Relaxed crystal structures

Cd2GeTe4 (I-4), relaxed in r2SCANh:
{"group": "I-4", "cell": {"a": 6.174, "c": 12.355}, "sites": [["Ge", "2a", 0, 0, 0], ["Cd", "2b", 0, 0, 0.5], ["Cd", "2c", 0, 0.5, 0.25], ["Te", "8g", 0.2581, 0.2036, 0.1316]]}

Cd6GeTe8 (F-43m), relaxed in r2SCAN+rVV10:
{"group": "F-43m", "cell": {"a": 12.661}, "sites": [["Ge", "4a", 0, 0, 0], ["Cd", "24g", 0.9726, 0.25, 0.25], ["Te", "16e", 0.1203, 0.1203, 0.1203], ["Te", "16e", 0.6078, 0.6078, 0.6078]]}

Cd6GeTe8 (P-42m), relaxed in r2SCAN+rVV10:
{"group": "P-42m", "cell": {"a": 6.502, "c": 12.201}, "sites": [["Ge", "1a", 0, 0, 0], ["Cd", "4m", 0, 0.5, 0.232], ["Cd", "1c", 0, 0, 0.5], ["Cd", "1b", 0.5, 0.5, 0.5], ["Te", "4n", 0.2519, 0.2519, 0.0971], ["Te", "4n", 0.2512, 0.2512, 0.6339]]}

Cd6GeTe8 (Imm2), relaxed in r2SCAN+rVV10:
{"group": "Imm2", "cell": {"a": 9.238, "b": 8.971, "c": 12.364}, "sites": [["Ge", "2a", 0, 0, 0], ["Cd", "2b", 0, 0.5, 0.0035], ["Cd", "2a", 0, 0, 0.4658], ["Cd", "8e", 0.2203, 0.2509, 0.2461], ["Te", "4c", 0.2471, 0, 0.1043], ["Te", "4c", 0.2401, 0, 0.6134], ["Te", "4d", 0, 0.2365, 0.8676], ["Te", "4d", 0, 0.2876, 0.3923]]}

Cd14SiTe16 (I-42m), relaxed in r2SCAN+rVV10:
{"group": "I-42m", "cell": {"a": 12.859, "c": 12.848}, "sites": [["Si", "2a", 0, 0, 0], ["Cd", "4c", 0, 0.5, 0], ["Cd", "8i", 0.2544, 0.2544, 0.0034], ["Cd", "16j", 0.2438, 0.9853, 0.2571], ["Te", "8i", 0.1142, 0.1142, 0.1163], ["Te", "8i", 0.1117, 0.1117, 0.6062], ["Te", "16j", 0.128, 0.6242, 0.1278]]}

Cd14SnTe16 (I-42m), relaxed in r2SCAN+rVV10:
{"group": "I-42m", "cell": {"a": 12.913, "c": 12.943}, "sites": [["Sn", "2a", 0, 0, 0], ["Cd", "4c", 0, 0.5, 0], ["Cd", "8i", 0.2583, 0.2583, 0.0026], ["Cd", "16j", 0.2466, 0.9856, 0.2592], ["Te", "8i", 0.1247, 0.1247, 0.1257], ["Te", "8i", 0.1101, 0.1101, 0.6086], ["Te", "16j", 0.127, 0.6247, 0.1266]]}

Cd14SnTe16 (Cm), relaxed in r2SCAN+rVV10:
{"group": "Cm", "cell": {"a": 12.907, "b": 18.26, "c": 11.175, "beta": 125.17}, "sites": [["Sn", "2a", 0.0076, 0, 0.0044], ["Cd", "2a", 0.4991, 0, 0.9837], ["Cd", "2a", 0.744, 0, 0.4941], ["Cd", "4b", 0.0081, 0.2525, 0.0033], ["Cd", "4b", 0.2405, 0.2425, 0.5017], ["Cd", "4b", 0.3709, 0.121, 0.2498], ["Cd", "4b", 0.8921, 0.1243, 0.2773], ["Cd", "4b", 0.1303, 0.1318, 0.7401], ["Cd", "4b", 0.6163, 0.1164, 0.7477], ["Te", "2a", 0.2424, 0, 0.2708], ["Te", "2a", 0.7481, 0, 0.2456], ["Te", "2a", 0.4672, 0, 0.7159], ["Te", "2a", 0.004, 0, 0.7515], ["Te", "4b", 0.2554, 0.2504, 0.2567], ["Te", "4b", 0.5, 0.2483, 0.7482], ["Te", "4b", 0.6242, 0.126, 0.5009], ["Te", "4b", 0.143, 0.108, 0.5049], ["Te", "4b", 0.3761, 0.1247, 0.0024], ["Te", "4b", 0.8768, 0.1234, 0.003]]}

Cd14SnTe16 (I-42m), relaxed in r2SCAN+rVV10:
{"group": "I-42m", "cell": {"a": 13.093, "c": 12.715}, "sites": [["Sn", "2a", 0, 0, 0], ["Cd", "8f", 0.2706, 0, 0], ["Cd", "8g", 0.2266, 0, 0.5], ["Cd", "4d", 0, 0.5, 0.25], ["Cd", "8i", 0.27, 0.27, 0.2573], ["Te", "8i", 0.1264, 0.1264, 0.1183], ["Te", "8i", 0.1054, 0.1054, 0.6438], ["Te", "16j", 0.1338, 0.6164, 0.1255]]}

Cd14SnTe16 (P-42m), relaxed in r2SCAN+rVV10:
{"group": "P-42m", "cell": {"a": 6.503, "c": 25.56}, "sites": [["Sn", "1a", 0, 0, 0], ["Cd", "4m", 0, 0.5, 0.1162], ["Cd", "2g", 0, 0, 0.2432], ["Cd", "2h", 0.5, 0.5, 0.2452], ["Cd", "4m", 0, 0.5, 0.3721], ["Cd", "1c", 0, 0, 0.5], ["Cd", "1b", 0.5, 0.5, 0.5], ["Te", "4n", 0.2653, 0.2653, 0.0517], ["Te", "4n", 0.2521, 0.2521, 0.8197], ["Te", "4n", 0.2486, 0.2486, 0.3081], ["Te", "4n", 0.2501, 0.2501, 0.564]]}
